Relaxed structures: amorphous SiO2/HfO2 with an oxide layer of 50% Al and 50% Sm

Each slab has the added oxide between SiO2 below and HfO2 above. Learned potentials melted, quenched and relaxed it. DFT then relaxed only its middle, for up to 12 steps.

A slab (Al4Hf24O108Si24Sm4), relaxed in r2SCAN:
164
Lattice="10.5 0 0 0 10.5 0 0 0 29" pbc="T T F"
O 4.816 9.271 5.349
O 5.303 1.534 5.475
O 2.946 6.941 5.572
O 7.318 10.379 5.56
O 1.127 8.597 5.663
O 5.71 4.229 5.776
Si 5.718 0.02 5.922
O 1.994 0.681 5.992
O 0.053 6.23 6.139
O 5.503 6.865 6.057
Si 4.252 7.87 6.065
O 3.381 3.003 6.323
O 7.854 5.862 6.275
Si 1.434 7.113 6.258
O 9.991 10.393 6.266
O 0.699 2.908 6.432
Si 5.011 2.874 6.357
O 8.59 2.023 6.55
Si 1.025 9.971 6.491
Si 8.499 0.38 6.572
Si 6.28 5.552 6.563
Si 2.096 2.129 6.748
Si 9.253 5.872 7.107
Si 9.8 2.844 7.279
O 5.594 0.103 7.546
O 3.852 8.416 7.531
O 9.397 4.352 7.645
O 5.571 2.79 7.902
O 1.685 7.072 7.877
O 1.512 9.627 8.021
O 8.112 10.235 8.015
O 6.005 5.307 8.164
O 2.183 1.842 8.353
O 9.069 6.907 8.37
Si 2.499 8.381 8.413
O 10.091 1.973 8.616
Si 6.66 10.375 8.727
Si 5.738 3.947 9.04
Si 0.944 1.606 9.465
O 6.384 8.945 9.489
O 4.331 4.064 9.765
O 6.54 0.946 9.931
Si 9.402 7.075 9.916
O 2.799 8.282 9.975
O 0.375 0.22 10.063
O 6.881 3.77 10.152
O 2.015 5.078 10.232
O 10.184 8.396 10.347
O 10.077 5.79 10.544
O 7.957 7.132 10.649
O 1.348 2.401 10.815
Si 7.124 8.485 10.835
Si 3.491 4.809 10.877
Si 10.12 9.809 11.146
O 8.199 9.871 11.137
Si 0.944 5.598 11.337
O 4.036 6.282 11.296
Si 7.107 0.685 11.442
Si 3.031 7.595 11.447
Si 7.156 3.519 11.745
O 7.877 2.014 11.857
O 1.6 6.944 11.962
O 3.196 3.782 12.108
O 6.265 8.113 12.096
Si 1.718 3.112 12.222
O 8.319 4.426 12.345
O 0.671 4.379 12.39
O 3.604 8.704 12.417
O 6.019 0.182 12.492
O 0.052 10.223 12.579
O 5.847 3.561 12.663
Al 5.156 9.169 13
Sm 7.942 6.48 13.177
O 9.213 8.15 13.268
O 1.535 2.28 13.582
Sm 9.345 3.051 14.097
O 8.76 0.872 14.309
O 6.038 5.821 14.273
Al 5.717 4.071 14.381
Hf 9.775 9.61 14.476
O 5.598 8.863 14.626
O 4.423 1.094 14.805
O 9.244 5.548 14.778
Sm 6.625 0.64 15.104
Hf 2.886 2.088 15.115
O 3.944 3.908 15.052
O 7.089 3.193 15.181
O 1.338 5.423 15.215
O 0.986 10.03 15.457
Si 10.439 6.086 15.725
Hf 5.735 7.188 15.736
O 8.065 9.212 15.739
Al 2.962 5.249 15.837
O 3.935 6.658 16.042
O 0.037 7.694 15.968
O 9.921 3.226 16.155
O 6.878 5.758 16.842
O 2.156 2.051 16.968
Hf 8.121 4.068 17.233
Hf 1.006 9.13 17.235
O 6.437 0.404 17.344
O 10.019 5.449 17.259
O 2.479 4.783 17.461
O 5.911 8.353 17.518
O 2.944 9.851 17.553
O 9.779 10.188 17.589
Hf 0.789 3.535 17.741
Hf 7.832 9.389 17.694
O 6.782 3.038 18.161
Al 4.374 9.029 18.22
O 9.392 2.812 18.456
O 1.075 7.426 18.509
O 8.373 7.78 18.758
Hf 2.766 1.016 18.934
O 4.281 2.2 18.867
Sm 6.181 6.361 18.913
O 3.995 7.515 18.911
Hf 6.076 1.46 19.028
Hf 9.909 1.03 19.131
Hf 2.748 6.018 19.061
Hf 9.827 6.442 19.079
O 1.159 2.26 19.303
O 8.207 5.111 19.263
O 1.048 10.2 19.448
O 7.986 0.129 19.46
O 0.902 4.962 19.516
O 4.611 10.222 19.497
O 4.444 5.024 19.567
O 2.772 0.946 21.148
O 6.268 0.942 21.149
O 9.773 0.941 21.154
O 2.774 6.196 21.155
O 6.27 6.192 21.158
O 9.769 6.191 21.158
O 6.268 3.668 21.349
O 9.773 3.665 21.349
O 6.271 8.915 21.348
O 9.769 8.916 21.345
O 2.767 3.669 21.35
O 2.768 8.92 21.353
Hf 1.02 4.78 21.642
Hf 4.519 4.782 21.643
Hf 8.022 4.782 21.64
Hf 1.018 10.032 21.634
Hf 4.521 10.03 21.636
Hf 8.019 10.031 21.635
Hf 2.769 2.193 22.735
Hf 6.268 2.194 22.733
Hf 9.77 2.195 22.736
Hf 2.769 7.446 22.739
Hf 6.271 7.444 22.74
Hf 9.77 7.448 22.737
O 1.027 0.899 23.108
O 4.521 0.899 23.107
O 8.013 0.903 23.105
O 4.52 6.149 23.117
O 1.026 6.152 23.112
O 8.022 6.152 23.113
O 1.018 3.34 23.168
O 4.516 3.34 23.163
O 8.021 3.342 23.16
O 1.015 8.593 23.162
O 4.521 8.589 23.161
O 8.021 8.593 23.161

A slab (Al4Hf24O108Si24Sm4), relaxed in r2SCAN:
164
Lattice="10.5 0 0 0 10.5 0 0 0 29" pbc="T T F"
O 3.835 1.949 5.4
O 5.42 7.312 5.399
O 4.566 9.791 5.482
O 4.214 4.76 5.647
O 7.179 9.641 5.561
O 2.009 0.063 5.834
O 2.869 7.014 5.938
O 0.617 8.298 5.891
O 9.753 10.49 5.892
Si 3.579 0.453 6.043
O 0.619 5.64 6.026
Si 5.799 8.831 5.965
Si 4.319 6.324 6.142
O 7.817 1.751 6.25
Si 3.627 3.347 6.246
Si 8.202 0.136 6.372
O 2.006 3.444 6.424
Si 0.658 9.84 6.388
O 9.778 3.491 6.534
Si 1.352 7.005 6.487
Si 0.667 4.243 6.856
Si 8.435 2.931 7.234
O 3.978 0.544 7.621
O 4.425 3.103 7.642
O 5.976 8.555 7.558
O 4.625 6.351 7.745
O 7.401 4.099 7.757
O 0.725 9.852 7.997
O 8.092 10.269 7.967
O 1.272 7.04 8.12
Si 4.677 1.736 8.48
O 0.771 4.534 8.455
O 9.274 6.038 8.455
O 8.822 2.155 8.601
Si 5.634 7.336 8.571
O 6.238 1.427 8.804
Si 7.93 5.216 8.87
Si 0.318 5.99 8.94
Si 7.788 0.97 9.015
O 6.863 6.361 9.021
Si 0.815 10.029 9.6
O 4.042 1.769 9.977
O 5.152 7.957 9.952
O 2.317 10.408 9.962
O 10.46 0.72 10.261
O 8.138 4.595 10.348
O 0.342 8.707 10.417
O 0.556 6.153 10.517
O 7.954 0.666 10.594
O 2.712 7.685 10.631
Si 3.369 0.65 10.923
Si 1.185 7.511 11.127
Si 4.105 8.296 11.106
Si 9.343 0.958 11.39
O 4.272 9.876 11.406
Si 7.312 4.907 11.72
O 5.899 4.183 11.753
O 9.553 2.415 12.007
O 7.124 6.488 12.047
O 2.812 1.315 12.264
O 4.513 7.537 12.51
O 9.38 10.401 12.64
O 1.22 7.466 12.713
O 8.231 4.454 13.012
Al 6.248 7.616 12.957
O 6.986 9.152 13.237
Si 9.415 3.35 13.332
Sm 4.665 4.924 13.391
O 2.984 3.594 13.61
Si 8.494 9.526 13.64
Si 2.956 1.993 13.735
O 0.146 4.215 13.803
O 9.263 8.174 14.078
Al 0.486 8.011 14.164
O 4.207 1.446 14.615
O 1.602 1.733 14.601
O 8.789 2.513 14.568
O 5.926 7.17 14.628
O 1.492 9.334 14.683
O 5.93 4.332 15.03
Sm 3.483 7.812 14.958
O 8.121 10.28 15.077
Sm 7.978 5.372 15.409
O 1.098 6.859 15.378
Sm 1.494 4.176 15.547
O 4.738 9.472 15.536
Al 1.349 0.316 15.576
O 3.541 5.532 15.572
Al 8.807 1.281 15.748
Hf 6.642 8.85 15.768
O 10.371 0.752 16.399
Hf 4.504 0.984 16.545
O 9.878 4.927 16.59
Hf 4.896 4.456 16.783
O 7.481 7.372 16.786
O 2.551 0.201 16.857
O 3.335 2.939 16.865
Si 1.193 7.307 16.941
O 2.653 8.033 17.224
O 8.295 1.828 17.292
O 5.685 2.499 17.311
O 7.031 4.702 17.31
O 6.244 10.153 17.275
O 0.011 8.278 17.395
O 0.914 3.048 17.686
O 1.521 5.987 17.838
O 5.048 6.455 17.829
Hf 10.084 1.515 18.341
Hf 10.284 4.815 18.525
Hf 7.033 6.37 18.617
O 4.136 0.631 18.731
Hf 7.137 2.885 18.676
Hf 2.584 9.816 18.712
Hf 2.591 2.962 18.832
O 3.84 4.572 18.79
O 9.109 6.486 18.92
Hf 3.377 6.579 18.908
O 9.418 10.23 18.896
O 9.169 3.228 19.066
Hf 5.792 9.896 19.212
Hf 9.882 8.42 19.3
O 4.083 8.541 19.265
O 1.531 1.061 19.425
O 6.944 8.213 19.578
O 1.405 8.254 19.622
O 6.761 1.114 19.657
O 1.457 4.415 19.714
O 6.8 4.644 19.693
O 0.103 2.831 21.303
O 5.349 2.847 21.302
O 0.107 6.334 21.304
O 5.352 6.337 21.302
O 0.1 9.84 21.298
O 5.351 9.834 21.295
O 2.628 2.841 21.501
O 7.877 2.84 21.497
O 2.631 6.338 21.498
O 7.882 6.335 21.491
O 2.628 9.839 21.49
O 7.874 9.836 21.501
Hf 1.512 1.088 21.784
Hf 6.765 1.089 21.783
Hf 1.515 4.589 21.789
Hf 6.761 4.589 21.787
Hf 1.515 8.089 21.781
Hf 6.764 8.084 21.783
Hf 4.098 2.84 22.888
Hf 9.349 2.836 22.885
Hf 4.1 6.339 22.887
Hf 9.348 6.334 22.885
Hf 4.098 9.838 22.878
Hf 9.351 9.835 22.883
O 0.142 1.084 23.257
O 2.951 1.087 23.309
O 5.391 1.09 23.25
O 8.202 1.089 23.311
O 0.141 4.584 23.259
O 2.951 4.592 23.319
O 5.392 4.591 23.262
O 8.2 4.589 23.313
O 0.142 8.091 23.251
O 2.951 8.092 23.308
O 5.392 8.089 23.254
O 8.202 8.081 23.311

A slab (Al4Hf24O108Si24Sm4), relaxed in r2SCAN:
164
Lattice="10.5 0 0 0 10.5 0 0 0 29" pbc="T T F"
O 8.274 3.358 5.294
O 6.327 1.685 5.375
O 5.627 4.313 5.609
O 10.084 5.055 5.703
O 4.597 10.316 5.735
O 1.891 0.118 5.834
Si 6.782 3.162 5.865
O 0.167 2.249 6.008
Si 9.652 3.538 6.149
O 9.786 10.264 6.135
O 1.067 7.062 6.156
O 9.02 7.674 6.175
O 7.184 9.766 6.237
Si 5.993 0.391 6.303
O 3.271 8.268 6.375
Si 0.534 0.724 6.537
O 3.303 5.57 6.45
Si 10.114 6.482 6.513
Si 3.222 9.884 6.455
Si 8.67 9.215 6.666
Si 4.653 4.762 6.875
Si 2.508 6.942 6.867
O 6.888 3.154 7.494
O 4.352 3.371 7.711
O 9.363 3.619 7.733
O 5.704 0.952 7.827
O 5.41 5.811 7.841
O 3.261 10.345 8.007
O 9.987 6.098 8.105
O 0.81 0.624 8.167
Si 5.638 2.513 8.3
O 8.748 9.251 8.287
O 2.224 7.022 8.46
Si 9.175 4.836 8.772
O 6.569 7.898 8.785
O 7.698 5.417 9.036
Si 6.348 6.304 9.04
Si 2.168 0.381 9.057
Si 7.625 8.927 9.46
O 2.627 1.949 9.618
O 6.083 2.714 9.779
O 1.989 4.763 9.834
Si 1.924 6.418 9.915
O 6.718 10.176 10.006
O 9.631 4.065 10.171
O 2.108 9.829 10.268
Si 2.68 3.385 10.445
O 0.441 6.897 10.384
O 5.687 6.111 10.503
O 4.15 3.989 10.724
O 2.972 7.305 10.838
O 8.164 8.256 10.838
O 0.207 1.669 11.138
Si 6.545 2.557 11.293
Si 9.551 2.865 11.27
Si 2.913 8.87 11.33
O 8.101 2.168 11.351
Si 5.885 10.295 11.393
Si 5.143 4.974 11.516
O 4.457 9.512 11.455
O 5.577 1.353 11.806
O 8.877 6.012 11.885
Si 10.46 6.499 11.883
O 2.22 3.07 11.991
O 6.365 3.989 12.007
Si 8.388 7.532 12.274
Si 0.939 2.225 12.545
O 1.092 5.656 12.505
O 6.825 9.818 12.593
O 9.973 7.933 12.723
O 10.125 3.219 12.796
O 2.305 9.014 12.797
O 4.619 5.602 12.887
O 7.438 7.522 13.573
O 1.445 1.271 13.753
Sm 2.557 5.35 14.079
Sm 3.683 10.287 14.163
Hf 6.896 9.487 14.497
Sm 6.123 5.713 14.603
Sm 0.421 8.636 14.838
O 5.904 0.693 14.951
O 5.209 8.6 15.023
O 1.928 3.675 15.121
O 6.531 3.699 15.055
O 1.046 6.6 15.258
O 8.703 9.766 15.323
Al 1.732 2.047 15.426
O 2.532 8.987 15.467
O 4.167 6.072 15.592
Al 6.32 2.19 15.816
O 3.133 1.084 15.933
O 9.466 4.634 16.043
O 0.169 1.735 16.234
Al 9.295 2.941 16.329
O 7.968 1.713 16.412
Hf 3.849 7.801 16.474
Al 8.511 0.053 16.908
Hf 0.159 5.94 16.925
O 9.895 7.857 16.945
O 5.292 2.491 17.278
O 5.55 7.34 17.726
O 2.304 7.456 17.741
O 2.229 2.52 17.835
O 7.463 9.436 17.827
Hf 3.756 1.064 17.888
O 4.138 9.509 17.851
O 9.49 2.975 18.086
O 9.767 10.367 18.155
Hf 0.491 1.472 18.325
O 1.181 5.045 18.386
O 9.261 6.101 18.697
O 2.015 0.12 18.751
Hf 9.175 8.181 18.766
O 6.943 4.783 18.903
O 5.581 0.717 19.03
Hf 5.849 9.288 19.029
Hf 5.76 3.003 19.177
O 4.277 4.811 19.158
Hf 2.329 8.69 19.229
Hf 2.392 3.897 19.316
Hf 5.632 6.256 19.316
Hf 8.881 4.237 19.414
O 3.898 2.38 19.794
O 7.277 7.734 19.797
O 0.469 8.091 19.769
O 7.582 2.612 19.896
O 0.643 2.702 19.913
O 4.182 7.848 19.882
O 2.258 3.886 21.471
O 5.759 3.89 21.472
O 9.251 3.89 21.473
O 2.258 9.134 21.466
O 5.759 9.138 21.468
O 9.249 9.139 21.467
O 2.261 1.359 21.661
O 5.763 1.361 21.667
O 9.261 1.363 21.665
O 2.26 6.609 21.663
O 5.761 6.611 21.668
O 9.259 6.612 21.665
Hf 0.511 7.723 21.949
Hf 0.511 2.474 21.953
Hf 4.011 2.475 21.953
Hf 7.511 2.479 21.956
Hf 4.012 7.724 21.95
Hf 7.51 7.728 21.953
Hf 2.261 10.387 23.049
Hf 2.261 5.138 23.053
Hf 5.761 5.139 23.057
Hf 9.259 5.14 23.056
Hf 5.762 10.389 23.053
Hf 9.26 10.389 23.051
O 0.509 3.844 23.424
O 4.011 3.844 23.426
O 7.508 3.846 23.434
O 0.508 9.094 23.419
O 4.01 9.093 23.421
O 7.509 9.095 23.429
O 0.512 1.035 23.478
O 4.01 1.034 23.479
O 7.512 1.036 23.479
O 0.511 6.286 23.479
O 4.01 6.286 23.48
O 7.512 6.287 23.482

A slab (Al4Hf24O108Si24Sm4), relaxed in r2SCAN:
164
Lattice="10.5 0 0 0 10.5 0 0 0 29" pbc="T T F"
O 10.432 10.447 5.081
O 2.629 0.649 5.182
O 0.204 5.222 5.179
O 7.85 9.579 5.204
O 2.8 4.302 5.299
O 0.784 2.546 5.359
O 5.471 4.987 5.411
O 8.093 5.905 5.37
O 9.876 7.841 5.533
O 6.049 7.687 5.563
O 5.212 10.276 5.578
Si 1.084 0.961 5.663
Si 1.238 4.073 5.76
Si 9.383 9.387 5.774
O 4.524 2.376 5.894
Si 6.55 6.152 5.877
Si 9.622 6.257 5.88
Si 4.257 4.004 5.994
Si 6.425 9.243 5.962
Si 4.026 0.804 6.05
O 1.032 0.646 7.25
O 1.184 4.244 7.372
O 9.28 9.691 7.379
O 6.723 6.075 7.472
O 9.85 6.064 7.498
O 3.598 0.367 7.584
O 4.113 4.438 7.551
O 6.734 9.429 7.564
Si 8.024 10.09 8.328
Si 2.177 0.593 8.373
O 7.815 1.216 8.418
Si 0.467 5.274 8.392
O 4.316 6.857 8.411
O 1.699 6.302 8.609
O 5.628 2.714 8.698
Si 5.878 6.562 8.781
Si 4.803 4.116 8.998
O 2.316 1.902 9.336
Si 6.607 1.638 9.435
Si 3.123 6.271 9.352
O 1.858 9.704 9.352
O 5.946 5.142 9.576
O 6.248 7.826 9.705
O 5.843 0.221 9.815
O 10.249 5.089 9.834
O 8.111 9.507 9.829
O 3.523 4.752 9.872
Si 6.547 9.305 10.295
O 2.885 7.407 10.486
Si 1.717 8.537 10.505
O 0.228 7.709 10.629
O 7.383 2.269 10.687
Si 2.365 2.263 10.983
Si 10.093 6.226 10.992
O 1.447 1.015 11.505
O 1.519 3.52 11.523
O 8.543 6.314 11.518
O 3.867 2.309 11.563
O 6.301 9.299 11.865
Si 7.763 2.847 12.138
O 1.896 9.043 12.06
O 6.92 4.253 12.22
O 0.303 5.763 12.379
O 9.337 3.029 12.488
O 6.245 6.751 12.638
Si 1.512 0.003 12.724
Al 0.346 3.986 12.692
Si 7.489 5.714 12.662
Si 6.516 8.292 13.094
O 0.006 10.161 13.23
O 7.148 1.878 13.275
Sm 4.902 2.596 13.551
Sm 10.391 7.888 13.58
O 8.041 8.38 13.671
O 2.539 0.564 13.832
O 8.087 5.529 14.161
O 5.62 8.745 14.333
Sm 9.135 1.117 14.39
O 0.625 3.97 14.428
O 3.275 6.197 14.473
O 3.297 3.176 15.144
O 5.756 4.06 15.33
O 1.472 8.122 15.254
O 4.711 1.236 15.426
Hf 2.312 4.891 15.404
O 7.558 0.153 15.542
Al 7.057 5.219 15.62
O 9.585 8.586 15.602
Sm 4.11 7.846 15.716
O 0.637 0.19 15.817
Hf 2.567 1.108 15.8
Hf 7.532 8.584 15.802
O 9.005 2.702 15.934
O 6.497 6.84 16.078
Al 10.401 3.72 16.157
Si 0.549 9.105 16.182
Al 6.041 0.584 16.301
O 1.175 2.524 16.528
O 0.605 5.358 16.587
O 2.916 9.739 16.717
O 5.79 9.414 16.821
Hf 4.721 3.3 16.938
O 7.798 4.595 17.123
O 3.347 5.095 17.157
O 6.353 1.985 17.356
O 3.236 2.05 17.676
O 8.131 8.791 17.769
O 0.467 8.934 17.818
Hf 8.278 2.509 17.902
O 10.181 3.606 18.184
O 4.292 7.585 18.307
O 9.687 1.037 18.367
O 5.393 4.611 18.449
Hf 1.279 2.223 18.514
Hf 0.434 5.549 18.625
Hf 2.782 9.242 18.635
O 9.201 6.235 18.832
Hf 6.047 8.987 18.798
Hf 9.389 9.689 18.948
Hf 7.419 5.286 18.959
O 4.404 10.153 18.978
Hf 3.853 5.782 19.059
O 1.913 7.049 19.207
O 1.972 4.044 19.287
O 7.368 0.009 19.416
O 1.624 0.326 19.353
O 6.901 7.247 19.514
O 7.793 3.452 19.554
O 5.255 5.846 20.84
O 0.307 5.593 20.938
O 0.071 9.028 20.857
O 5.531 9.012 20.882
O 0.29 2.073 21
O 5.532 2.147 21.114
O 2.798 5.651 21.116
O 2.72 9.113 21.056
O 2.738 1.994 21.202
Hf 6.724 0.307 21.349
Hf 1.898 3.858 21.343
Hf 1.609 0.309 21.426
O 7.993 5.351 21.406
Hf 1.691 7.313 21.362
Hf 6.934 7.178 21.533
O 7.969 9.203 21.577
O 8.043 1.719 22.002
Hf 6.845 3.656 22.492
Hf 4.208 9.085 22.471
Hf 9.572 5.537 22.59
Hf 4.327 5.786 22.625
Hf 9.63 8.878 22.627
Hf 4.26 1.899 22.723
Hf 9.805 2.199 22.723
O 3.484 3.863 22.794
O 5.503 0.122 22.919
O 0.568 3.862 22.869
O 0.378 7.289 22.931
O 5.556 7.615 22.907
O 2.953 0.246 23.032
O 3.064 7.403 22.96
O 10.476 0.274 23.075
O 8.438 7.229 23.05
O 8.655 3.809 23.431
O 6.016 5.142 23.411
O 5.785 2.59 23.731

A slab (Al4Hf24O108Si24Sm4), relaxed in r2SCAN:
164
Lattice="10.5 0 0 0 10.5 0 0 0 29" pbc="T T F"
O 8.019 7.15 5.213
O 6.321 9.27 5.318
O 5.318 6.712 5.464
O 4.869 4.063 5.605
O 8.17 0.663 5.668
O 5.598 1.404 5.84
Si 6.573 7.713 5.791
O 0.346 6.641 5.86
O 3.066 2.214 6.018
Si 6.651 0.181 6.105
O 2.818 5.676 6.111
Si 4.449 5.534 6.205
O 0.367 1.914 6.256
Si 4.62 2.615 6.338
Si 9.285 6.987 6.251
O 8.524 3.012 6.437
Si 9.27 1.555 6.533
O 1.88 10.378 6.583
Si 1.857 1.486 6.815
Si 1.638 6.504 6.862
O 9.398 8.479 6.904
O 8.886 5.684 7.133
O 2.342 7.92 7.181
O 6.735 7.722 7.41
Si 8.494 4.187 7.55
O 6.513 10.289 7.703
O 4.791 5.529 7.8
Si 1.972 9.331 7.816
O 9.37 0.597 7.856
O 4.869 2.918 7.939
O 7.057 4.287 8.25
Si 9.541 9.507 8.159
O 1.124 5.967 8.328
O 2.27 1.735 8.403
Si 6.81 8.898 8.52
O 9.59 3.572 8.578
Si 5.484 4.293 8.595
O 0.569 9.319 8.653
O 3.149 9.835 8.808
O 8.337 9.041 9.133
Si 3.011 0.851 9.578
O 5.753 8.523 9.657
Si 1.327 5.866 9.916
O 4.493 1.156 10.148
Si 9.905 3.631 10.15
O 5.107 4.344 10.143
O 2.941 5.94 10.279
O 0.803 4.433 10.393
O 10.137 2.114 10.598
O 0.639 7.112 10.649
O 1.948 0.754 10.799
O 8.736 4.463 10.915
Sm 4.096 8.283 10.926
Si 3.975 4.958 11.103
O 6.991 0.228 11.226
Si 5.445 0.71 11.489
Si 0.657 1.358 11.619
O 3.237 3.846 11.944
O 4.773 6.122 11.956
O 9.178 8.356 12.017
Si 10.49 7.43 12.147
O 4.584 9.963 12.078
O 10.313 0.246 12.358
O 5.63 1.964 12.463
Si 8.716 4.955 12.474
Hf 8.396 10.138 12.506
O 1.133 2.481 12.671
O 9.956 5.973 12.719
O 7.371 5.86 12.836
O 1.19 7.947 13.072
Si 2.373 3.306 13.256
Si 5.772 5.811 13.263
O 8.768 3.647 13.351
Al 5.106 2.696 13.903
O 5.373 4.401 13.858
O 7.426 9.23 13.943
O 3.373 2.229 13.987
O 5.645 7.145 14.126
O 1.991 4.511 14.191
O 8.446 1.026 14.386
Al 8.81 2.701 14.765
Hf 7.745 7.405 14.897
Sm 1.297 8.792 15.122
O 1.438 0.509 15.338
O 8.988 5.679 15.336
O 9.409 8.556 15.421
O 5.348 1.876 15.46
O 3.611 9.397 15.479
Hf 3.498 0.834 15.697
O 10.211 2.989 15.78
Sm 0.72 5.151 15.821
Hf 8.054 10.136 15.843
O 7.53 3.386 15.921
O 6.67 5.969 16.113
Si 7.888 4.965 16.348
O 2.179 7.097 16.325
Sm 4.763 7.474 16.294
O 6.869 8.546 16.328
O 2.545 2.24 16.807
Hf 0.508 1.456 16.858
Al 6.303 2.329 16.889
O 9.441 0.235 17.254
O 7.091 0.814 17.268
O 8.555 4.982 17.78
O 4.229 5.747 17.805
O 4.322 0.553 17.877
O 1.262 5.262 17.969
O 1.437 0.111 18.154
O 5.729 3.308 18.194
Hf 2.465 6.879 18.385
O 4.2 8.234 18.488
Hf 2.765 1.593 18.688
O 0.795 2.548 18.677
Hf 8.295 0.601 19.062
O 1.26 8.123 19.199
O 8.35 2.474 19.255
Hf 4.698 4.586 19.313
Hf 4.702 9.793 19.474
Hf 1.25 4.217 19.642
Hf 8.179 4.377 19.616
O 3.167 3.215 19.702
Al 1.071 9.736 19.742
O 6.521 0.04 19.93
O 9.997 0.065 20.046
O 2.915 0.058 20.127
O 9.961 5.113 20.119
O 6.452 5.334 20.057
O 2.855 5.657 20.061
O 1.204 4.187 21.738
O 4.699 4.189 21.74
O 8.208 4.191 21.74
O 1.199 9.438 21.733
O 4.709 9.44 21.734
O 8.203 9.441 21.733
O 1.207 1.467 21.921
O 4.702 1.467 21.926
O 8.205 1.466 21.926
O 1.204 6.713 21.931
O 4.704 6.715 21.928
O 8.202 6.716 21.929
Hf 2.953 0.349 22.212
Hf 6.453 0.35 22.214
Hf 9.955 0.347 22.213
Hf 2.953 5.596 22.223
Hf 6.452 5.599 22.22
Hf 9.953 5.597 22.223
Hf 1.206 2.931 23.319
Hf 4.703 2.932 23.321
Hf 8.207 2.932 23.319
Hf 1.204 8.182 23.317
Hf 4.705 8.184 23.317
Hf 8.203 8.187 23.318
O 2.953 1.779 23.746
O 6.453 1.785 23.742
O 9.957 1.782 23.739
O 2.949 4.223 23.697
O 6.454 4.226 23.691
O 9.958 4.225 23.697
O 2.956 7.033 23.749
O 6.452 7.036 23.746
O 9.952 7.035 23.746
O 2.951 9.473 23.68
O 6.455 9.479 23.689
O 9.953 9.477 23.688

A slab (Al4Hf24O108Si24Sm4), relaxed in r2SCAN:
164
Lattice="10.5 0 0 0 10.5 0 0 0 29" pbc="T T F"
O 5.676 0.878 5.176
O 5.989 3.707 5.309
O 4.788 8.552 5.392
O 7.83 5.786 5.584
O 5.156 6.067 5.939
O -0.001 6.681 6.031
Si 5.198 10.013 5.996
Si 5.959 2.256 6.059
Si 6.423 5.077 6.085
O 2.629 6.923 6.071
Si 4.192 7.309 6.298
O 1.403 4.589 6.448
Si 8.938 6.659 6.439
O 8.448 8.192 6.432
O 2.158 2.069 6.453
O 8.978 0.225 6.667
O 7.445 2.252 6.682
O 3.774 10.405 6.665
Si 1.363 6.176 6.771
O 10.113 2.678 6.974
O 6.44 9.789 7.017
Si 1.163 3.161 7.135
Si 3.377 1.341 7.249
O 4.737 2.256 7.159
Si 8.029 9.513 7.225
Si 8.837 1.728 7.279
O 6.666 4.734 7.679
O 8.926 6.031 7.949
O 4.245 7.67 7.896
O 1.363 6.406 8.399
O 6.693 7.176 8.52
Si 7.486 5.762 8.633
O 2.813 1.052 8.746
O 1.645 3.34 8.69
O 8.263 9.516 8.835
O 8.643 1.626 8.887
Si 5.213 7.354 9.137
Si 8.872 0.227 9.741
Si 2.435 2.392 9.729
O 4.894 5.875 9.81
O 10.476 0.017 9.955
Si 1.184 6.61 9.954
O 7.714 5.104 10.072
O 1.022 8.165 10.232
O 5.01 8.563 10.156
O 3.661 3.426 10.299
O 10.467 5.749 10.571
O 2.507 5.973 10.645
Si 3.812 5.053 10.709
Si 1.064 9.654 10.871
O 2.725 9.966 10.855
O 7.923 0.239 11.066
O 1.594 2.029 11.064
Si 4.119 9.276 11.315
Si 7.641 5.048 11.67
O 5.223 10.422 11.839
O 7.085 6.501 12.138
O 6.835 3.77 12.202
Si 0.077 5.398 12.163
O 4.261 4.995 12.281
O 0.544 9.77 12.349
Si 6.868 10.407 12.261
O 1.181 4.238 12.402
O 3.796 8.147 12.422
O 9.075 4.732 12.461
Si 1.411 2.649 12.606
Sm 4.935 2.624 12.825
O 7.294 8.995 12.945
O 0.421 6.676 12.998
O 6.85 1.169 13.254
O 0.04 2.186 13.418
O 2.778 2.361 13.406
Si 7.173 7.456 13.466
Hf 4.129 6.593 13.63
Sm 8.104 2.907 14.004
Sm 0.974 8.545 14.074
O 5.78 7.307 14.276
O 8.288 6.853 14.436
O 5.923 3.206 14.75
O 2.791 7.37 14.85
O 1.521 0.159 14.93
Al 0.291 1.38 14.966
O 4.053 5.147 15.339
O 9.257 0.631 15.443
O 0.566 5.767 15.73
O 9.955 8.494 15.744
O 8.309 4.163 16.002
Hf 9.19 6.106 16.026
Al 5.146 3.968 16.099
O 0.84 2.555 16.224
Hf 2.42 5.949 16.255
Sm 2.692 1.146 16.495
Si 9.64 9.884 16.482
O 4.258 2.758 17.017
O 0.277 10.485 17.488
O 6.03 4.43 17.688
O 8.648 7.028 17.672
O 8.54 9.639 17.692
O 2.792 7.158 17.756
O 3.176 9.934 17.838
O 2.257 4.664 17.854
O 5.939 7.131 17.892
Hf 7.979 3.55 18.006
O 9.687 4.792 18.022
Hf 0.714 3.351 18.136
O 6.043 9.537 18.117
Al 7.415 8.261 18.25
Hf 4.345 8.331 18.39
O 1.858 1.837 18.657
O 6.62 2.128 18.652
O 9.429 2.187 18.656
Al 4.926 3.006 18.667
Hf 9.671 0.222 19.222
Hf 5.976 5.843 19.487
Hf 2.336 5.897 19.531
Hf 9.378 6.175 19.545
Hf 2.663 0.334 19.59
Hf 6.058 0.403 19.557
O 4.342 1.577 19.561
O 0.686 6.96 19.579
O 7.776 4.592 19.793
O 4.225 6.901 19.841
O 7.628 7.271 19.839
O 4.537 4.309 19.87
O 0.933 4.339 20.02
O 0.847 9.939 20.036
O 7.885 10.057 20.03
O 4.362 9.582 20.063
O 2.59 0.395 21.652
O 6.09 0.398 21.653
O 9.583 0.399 21.653
O 2.591 5.644 21.651
O 6.089 5.648 21.651
O 9.582 5.649 21.652
O 2.595 3.119 21.843
O 6.095 3.121 21.849
O 9.594 3.123 21.849
O 2.596 8.369 21.845
O 6.096 8.372 21.849
O 9.594 8.373 21.849
Hf 0.845 4.235 22.135
Hf 4.345 4.236 22.136
Hf 7.843 4.239 22.138
Hf 0.845 9.485 22.136
Hf 4.346 9.486 22.137
Hf 7.844 9.489 22.14
Hf 2.595 1.649 23.236
Hf 6.095 1.651 23.238
Hf 9.594 1.652 23.238
Hf 2.595 6.899 23.234
Hf 6.095 6.899 23.237
Hf 9.594 6.902 23.237
O 0.842 0.356 23.605
O 4.345 0.356 23.608
O 7.84 0.359 23.613
O 0.842 5.606 23.604
O 4.344 5.605 23.607
O 7.84 5.609 23.61
O 0.847 2.797 23.662
O 4.343 2.798 23.663
O 7.846 2.801 23.664
O 0.847 8.047 23.661
O 4.344 8.047 23.663
O 7.846 8.05 23.665
